Relaxed structures: P-1 HfZrO4(001) [baddeleyite (001)] on Pnna GeAsSe(001)

2 cells of HfZrO4(001) on 1 of GeAsSe(001), with [100] along [100]; the film is strained by −0.5% and −1.9% in the plane and +1.1% along its normal. The learned potential PET-MAD placed the film on the substrate, for up to three pairs of terminations. DFT then relaxed up to 6 Å on each side of the interface, with the rest of the substrate held and the rest of the film rigid, and the same atoms of each slab alone.

The interface (16 As, 16 Ge, 16 Hf, 64 O, 16 Se and 16 Zr atoms), relaxed in r2SCAN+rVV10:
144
Lattice="5.0911 0 0 0 10.1889 0 0 0 57.6" pbc="T T F"
Se 4.739 1.583 6.986
Se 2.9 8.609 6.984
As 2.148 4.232 7.262
As 0.402 5.965 7.261
Ge 3.823 0 8.468
Ge 1.03 2.556 8.66
Ge 1.521 7.64 8.662
Ge 3.821 5.096 8.865
As 2.145 0.879 10.061
As 0.406 9.315 10.066
Se 4.718 3.491 10.34
Se 2.925 6.698 10.34
Se 2.181 3.502 12.963
Se 0.365 6.687 12.963
As 4.691 0.873 13.198
As 2.945 9.316 13.198
Ge 1.273 5.094 14.449
Ge 3.595 2.547 14.624
Ge 4.041 7.642 14.624
Ge 1.273 0 14.8
As 4.691 4.222 16.051
As 2.945 5.967 16.051
Se 2.181 1.592 16.286
Se 0.365 8.597 16.286
Se 4.726 1.592 18.885
Se 2.91 8.597 18.885
As 2.146 4.222 19.12
As 0.4 5.967 19.12
Ge 3.818 0 20.371
Ge 1.05 2.547 20.546
Ge 1.496 7.642 20.546
Ge 3.818 5.094 20.722
As 2.146 0.873 21.972
As 0.4 9.316 21.972
Se 4.726 3.502 22.207
Se 2.91 6.687 22.207
Se 2.177 3.5 24.825
Se 0.352 6.694 24.845
As 4.677 0.876 25.029
As 2.934 9.302 25.062
Ge 1.281 5.097 26.32
Ge 3.634 2.569 26.466
Ge 3.997 7.613 26.495
Ge 1.262 0.039 26.623
As 4.705 4.221 27.916
As 2.932 5.949 27.935
Se 2.224 1.581 28.097
Se 0.325 8.659 28.098
O 4.872 1.333 29.962
O 4.956 6.329 29.98
O 2.643 3.85 30.304
O 2.688 8.885 30.3
Zr 1.05 2.61 30.824
Zr 1.086 7.708 30.826
Hf 3.795 0.113 31.153
Hf 3.795 5.204 31.21
O 2.258 1.308 31.64
O 2.28 6.418 31.681
O 0.294 9.199 32.035
O 0.286 4.094 32.077
O 4.958 1.582 32.546
O 4.962 6.684 32.553
O 3.025 4.428 33.09
O 3.03 9.528 33.067
Hf 1.354 0.466 33.462
Hf 1.35 5.564 33.48
Zr 4.215 2.999 33.875
Zr 4.206 8.104 33.867
O 2.56 1.862 34.251
O 2.565 6.957 34.262
O 0.711 4.095 34.835
O 0.71 9.189 34.82
O 0.22 1.466 35.143
O 0.221 6.561 35.145
O 3.489 3.67 35.811
O 3.489 8.764 35.811
Zr 1.774 2.585 36.115
Zr 1.774 7.679 36.115
Hf 4.665 0.043 36.548
Hf 4.665 5.137 36.548
O 2.963 1.124 36.858
O 2.963 6.218 36.858
O 1.132 4.042 37.535
O 1.132 9.137 37.535
O 0.632 1.546 37.765
O 0.632 6.641 37.765
O 3.89 4.466 38.436
O 3.89 9.561 38.436
Hf 2.19 0.455 38.75
Hf 2.19 5.549 38.75
Zr 5.081 3.009 39.184
Zr 5.081 8.103 39.184
O 3.366 1.924 39.488
O 3.366 7.018 39.488
O 1.571 4.108 40.174
O 1.571 9.203 40.174
O 1.049 1.477 40.408
O 1.049 6.572 40.408
O 4.347 3.659 41.094
O 4.347 8.753 41.094
Zr 2.632 2.574 41.397
Zr 2.632 7.668 41.397
Hf 0.432 0.032 41.831
Hf 0.432 5.126 41.831
O 3.821 1.113 42.14
O 3.821 6.207 42.14
O 1.99 4.031 42.818
O 1.99 9.126 42.818
O 1.49 1.535 43.047
O 1.49 6.63 43.047
O 4.748 4.455 43.718
O 4.748 9.55 43.718
Hf 3.048 0.444 44.032
Hf 3.048 5.538 44.032
Zr 0.848 2.998 44.466
Zr 0.848 8.092 44.466
O 4.223 1.913 44.77
O 4.223 7.007 44.77
O 2.397 4.117 45.433
O 2.397 9.212 45.433
O 1.915 1.492 45.757
O 1.915 6.586 45.757
O 0.05 3.736 46.312
O 0.05 8.831 46.312
Zr 3.508 2.575 46.717
Zr 3.508 7.67 46.717
Hf 1.267 0.025 47.108
Hf 1.267 5.12 47.108
O 4.707 1.18 47.537
O 4.707 6.275 47.537
O 2.747 4 48.023
O 2.747 9.094 48.023
O 2.351 1.478 48.534
O 2.351 6.572 48.534
O 0.336 4.259 48.91
O 0.336 9.354 48.91
Hf 3.917 0.367 49.434
Hf 3.917 5.462 49.434
Zr 1.541 2.964 49.726
Zr 1.541 8.058 49.726
O 5.087 1.732 50.324
O 5.087 6.827 50.324
O 2.782 4.255 50.618
O 2.782 9.349 50.618

The strained slab of P-1 HfZrO4(001) [baddeleyite (001)] alone (16 Hf, 64 O and 16 Zr atoms), relaxed in r2SCAN+rVV10:
96
Lattice="5.0911 0 0 0 10.1889 0 0 0 34.56" pbc="T T F"
O 4.93 1.325 6.955
O 4.93 6.419 6.955
O 2.646 3.842 7.268
O 2.646 8.937 7.268
Zr 1.079 2.613 7.841
Zr 1.079 7.708 7.841
Hf 3.8 0.123 8.14
Hf 3.8 5.217 8.14
O 2.292 1.326 8.657
O 2.292 6.42 8.657
O 0.282 4.112 9.038
O 0.282 9.206 9.038
O 4.978 1.593 9.545
O 4.978 6.687 9.545
O 3.022 4.419 10.049
O 3.022 9.513 10.049
Hf 1.361 0.464 10.462
Hf 1.361 5.559 10.462
Zr 4.21 3.007 10.857
Zr 4.21 8.101 10.857
O 2.572 1.854 11.252
O 2.573 6.949 11.252
O 0.714 4.091 11.813
O 0.714 9.186 11.813
O 0.228 1.464 12.136
O 0.228 6.559 12.136
O 3.493 3.67 12.802
O 3.493 8.765 12.802
Zr 1.778 2.585 13.105
Zr 1.778 7.679 13.105
Hf 4.669 0.043 13.539
Hf 4.669 5.137 13.539
O 2.966 1.124 13.848
O 2.966 6.219 13.848
O 1.136 4.043 14.526
O 1.136 9.137 14.526
O 0.635 1.547 14.755
O 0.635 6.641 14.755
O 3.894 4.467 15.426
O 3.894 9.561 15.426
Hf 2.193 0.455 15.74
Hf 2.193 5.55 15.74
Zr 5.085 3.009 16.174
Zr 5.085 8.104 16.174
O 3.369 1.924 16.478
O 3.369 7.019 16.478
O 1.574 4.109 17.165
O 1.574 9.203 17.165
O 1.053 1.478 17.398
O 1.053 6.572 17.398
O 4.351 3.659 18.084
O 4.351 8.754 18.084
Zr 2.636 2.574 18.388
Zr 2.636 7.668 18.388
Hf 0.436 0.032 18.821
Hf 0.436 5.126 18.821
O 3.824 1.113 19.131
O 3.824 6.208 19.131
O 1.994 4.032 19.808
O 1.994 9.126 19.808
O 1.493 1.536 20.037
O 1.493 6.63 20.037
O 4.752 4.456 20.708
O 4.752 9.55 20.708
Hf 3.051 0.444 21.022
Hf 3.051 5.539 21.022
Zr 0.852 2.998 21.457
Zr 0.852 8.093 21.457
O 4.227 1.913 21.76
O 4.227 7.008 21.76
O 2.4 4.118 22.424
O 2.4 9.212 22.424
O 1.919 1.492 22.748
O 1.919 6.587 22.748
O 0.053 3.737 23.302
O 0.053 8.831 23.302
Zr 3.512 2.576 23.707
Zr 3.512 7.67 23.707
Hf 1.271 0.026 24.098
Hf 1.271 5.12 24.098
O 4.711 1.181 24.528
O 4.711 6.275 24.528
O 2.75 4 25.014
O 2.75 9.095 25.014
O 2.355 1.478 25.524
O 2.355 6.573 25.524
O 0.34 4.26 25.901
O 0.34 9.354 25.901
Hf 3.921 0.368 26.424
Hf 3.921 5.462 26.424
Zr 1.544 2.964 26.716
Zr 1.544 8.059 26.716
O 0 1.733 27.315
O 0 6.827 27.315
O 2.786 4.255 27.609
O 2.786 9.35 27.609

The interface (16 As, 16 Ge, 16 Hf, 64 O, 16 Se and 16 Zr atoms), relaxed in r2SCAN+rVV10:
144
Lattice="5.0911 0 0 0 10.1889 0 0 0 57.6" pbc="T T F"
Se 4.739 1.583 6.992
Se 2.9 8.609 6.99
As 2.148 4.232 7.268
As 0.402 5.965 7.266
Ge 3.823 0 8.474
Ge 1.03 2.556 8.666
Ge 1.521 7.64 8.668
Ge 3.821 5.096 8.87
As 2.145 0.879 10.066
As 0.406 9.315 10.072
Se 4.718 3.491 10.346
Se 2.925 6.698 10.345
Se 2.181 3.502 12.969
Se 0.365 6.687 12.969
As 4.691 0.873 13.204
As 2.945 9.316 13.204
Ge 1.273 5.094 14.455
Ge 3.595 2.547 14.63
Ge 4.041 7.642 14.63
Ge 1.273 0 14.806
As 4.691 4.222 16.056
As 2.945 5.967 16.056
Se 2.181 1.592 16.291
Se 0.365 8.597 16.291
Se 4.726 1.592 18.89
Se 2.91 8.597 18.89
As 2.146 4.222 19.125
As 0.4 5.967 19.125
Ge 3.818 0 20.376
Ge 1.05 2.547 20.552
Ge 1.496 7.642 20.552
Ge 3.818 5.094 20.727
As 2.146 0.873 21.978
As 0.4 9.316 21.978
Se 4.726 3.502 22.213
Se 2.91 6.687 22.213
Se 2.201 3.543 24.823
Se 0.374 6.739 24.858
As 4.7 0.909 25.033
As 2.954 9.337 25.075
Ge 1.304 5.134 26.323
Ge 3.656 2.605 26.464
Ge 4.022 7.658 26.515
Ge 1.283 0.078 26.635
As 4.728 4.255 27.915
As 2.955 5.981 27.936
Se 2.235 1.637 28.095
Se 0.357 8.696 28.12
O 4.925 1.402 29.944
O 5.021 6.383 29.965
O 2.636 3.872 30.287
O 2.701 8.901 30.27
Hf 1.131 7.728 30.845
Hf 1.095 2.631 30.858
Zr 3.844 0.127 31.089
Zr 3.838 5.22 31.155
O 2.325 1.341 31.629
O 2.346 6.46 31.673
O 0.351 9.221 32.011
O 0.335 4.115 32.064
O 5.029 1.635 32.538
O 5.03 6.739 32.542
O 3.099 9.533 33.046
O 3.088 4.436 33.072
Zr 1.427 0.488 33.453
Zr 1.418 5.59 33.473
Hf 4.272 3.023 33.873
Hf 4.262 8.126 33.866
O 2.63 1.894 34.251
O 2.634 6.989 34.264
O 0.756 4.102 34.828
O 0.755 9.194 34.811
O 0.278 1.515 35.134
O 0.278 6.611 35.136
O 3.517 3.705 35.786
O 3.517 8.8 35.786
Hf 1.816 2.622 36.1
Hf 1.816 7.717 36.1
Zr 4.708 0.068 36.534
Zr 4.708 5.163 36.534
O 2.992 1.153 36.837
O 2.992 6.248 36.837
O 1.197 4.063 37.524
O 1.197 9.158 37.524
O 0.676 1.6 37.758
O 0.676 6.694 37.758
O 3.974 4.513 38.443
O 3.974 9.607 38.443
Zr 2.259 0.504 38.747
Zr 2.259 5.598 38.747
Hf 0.059 3.046 39.181
Hf 0.059 8.14 39.181
O 3.447 1.964 39.49
O 3.447 7.059 39.49
O 1.617 4.14 40.167
O 1.617 9.235 40.167
O 1.116 1.542 40.397
O 1.116 6.636 40.397
O 4.375 3.716 41.068
O 4.375 8.81 41.068
Hf 2.674 2.633 41.382
Hf 2.674 7.728 41.382
Zr 0.474 0.079 41.816
Zr 0.474 5.174 41.816
O 3.85 1.165 42.12
O 3.85 6.259 42.12
O 2.055 4.074 42.806
O 2.055 9.169 42.806
O 1.534 1.611 43.04
O 1.534 6.705 43.04
O 4.832 4.524 43.726
O 4.832 9.618 43.726
Zr 3.117 0.515 44.029
Zr 3.117 5.609 44.029
Hf 0.916 3.057 44.463
Hf 0.916 8.151 44.463
O 4.305 1.975 44.773
O 4.305 7.07 44.773
O 2.448 4.166 45.42
O 2.448 9.26 45.42
O 1.982 1.582 45.75
O 1.982 6.677 45.75
O 0.085 3.802 46.29
O 0.085 8.896 46.29
Hf 3.552 2.654 46.703
Hf 3.552 7.748 46.703
Zr 1.295 0.098 47.095
Zr 1.295 5.193 47.095
O 4.749 1.275 47.54
O 4.749 6.37 47.54
O 2.776 4.051 48.008
O 2.776 9.145 48.008
O 2.412 1.56 48.537
O 2.412 6.654 48.537
O 0.365 4.315 48.9
O 0.365 9.41 48.9
Zr 3.978 0.452 49.476
Zr 3.978 5.546 49.476
Hf 1.596 3.04 49.689
Hf 1.596 8.134 49.689
O 0.1 1.804 50.337
O 0.1 6.899 50.337
O 2.835 4.291 50.615
O 2.835 9.385 50.615

The strained slab of P-1 HfZrO4(001) [baddeleyite (001)] alone (16 Hf, 64 O and 16 Zr atoms), relaxed in r2SCAN+rVV10:
96
Lattice="5.0911 0 0 0 10.1889 0 0 0 34.56" pbc="T T F"
O 4.993 1.396 6.946
O 4.993 6.49 6.946
O 2.65 3.875 7.248
O 2.65 8.969 7.248
Hf 1.13 2.643 7.877
Hf 1.13 7.737 7.877
Zr 3.849 0.147 8.089
Zr 3.849 5.242 8.089
O 2.364 1.372 8.656
O 2.364 6.466 8.656
O 0.337 4.143 9.027
O 0.337 9.238 9.026
O 5.053 1.655 9.545
O 5.053 6.75 9.545
O 3.088 4.43 10.037
O 3.088 9.525 10.037
Zr 1.435 0.496 10.463
Zr 1.435 5.59 10.463
Hf 4.269 3.038 10.865
Hf 4.269 8.132 10.865
O 2.645 1.894 11.262
O 2.645 6.989 11.262
O 0.76 4.107 11.814
O 0.76 9.201 11.814
O 0.286 1.522 12.137
O 0.286 6.617 12.137
O 3.521 3.716 12.785
O 3.521 8.81 12.785
Hf 1.821 2.633 13.099
Hf 1.821 7.727 13.099
Zr 4.712 0.079 13.533
Zr 4.712 5.173 13.533
O 2.997 1.164 13.837
O 2.997 6.258 13.837
O 1.202 4.074 14.523
O 1.202 9.168 14.523
O 0.68 1.61 14.757
O 0.68 6.705 14.757
O 3.978 4.523 15.443
O 3.978 9.618 15.443
Zr 2.263 0.514 15.746
Zr 2.263 5.608 15.746
Hf 0.063 3.056 16.18
Hf 0.063 8.15 16.18
O 3.452 1.975 16.489
O 3.452 7.069 16.489
O 1.621 4.151 17.167
O 1.621 9.245 17.167
O 1.121 1.552 17.396
O 1.121 6.647 17.396
O 4.379 3.727 18.067
O 4.379 8.821 18.067
Hf 2.679 2.644 18.381
Hf 2.679 7.738 18.381
Zr 0.479 0.09 18.816
Zr 0.479 5.184 18.816
O 3.855 1.175 19.119
O 3.855 6.269 19.119
O 2.06 4.085 19.806
O 2.06 9.179 19.806
O 1.538 1.621 20.04
O 1.538 6.716 20.04
O 4.836 4.534 20.725
O 4.836 9.629 20.725
Zr 3.121 0.525 21.029
Zr 3.121 5.619 21.029
Hf 0.921 3.067 21.462
Hf 0.921 8.162 21.462
O 4.309 1.986 21.772
O 4.309 7.08 21.772
O 2.453 4.176 22.42
O 2.453 9.271 22.42
O 1.986 1.593 22.749
O 1.986 6.687 22.749
O 0.09 3.812 23.289
O 0.09 8.907 23.289
Hf 3.557 2.664 23.702
Hf 3.557 7.758 23.702
Zr 1.299 0.109 24.094
Zr 1.299 5.203 24.094
O 4.754 1.286 24.539
O 4.754 6.38 24.539
O 2.78 4.061 25.007
O 2.78 9.156 25.007
O 2.417 1.57 25.536
O 2.417 6.665 25.536
O 0.37 4.326 25.899
O 0.37 9.42 25.899
Zr 3.983 0.462 26.475
Zr 3.983 5.557 26.475
Hf 1.6 3.05 26.688
Hf 1.6 8.145 26.688
O 0.104 1.815 27.336
O 0.104 6.909 27.336
O 2.839 4.301 27.614
O 2.839 9.396 27.614
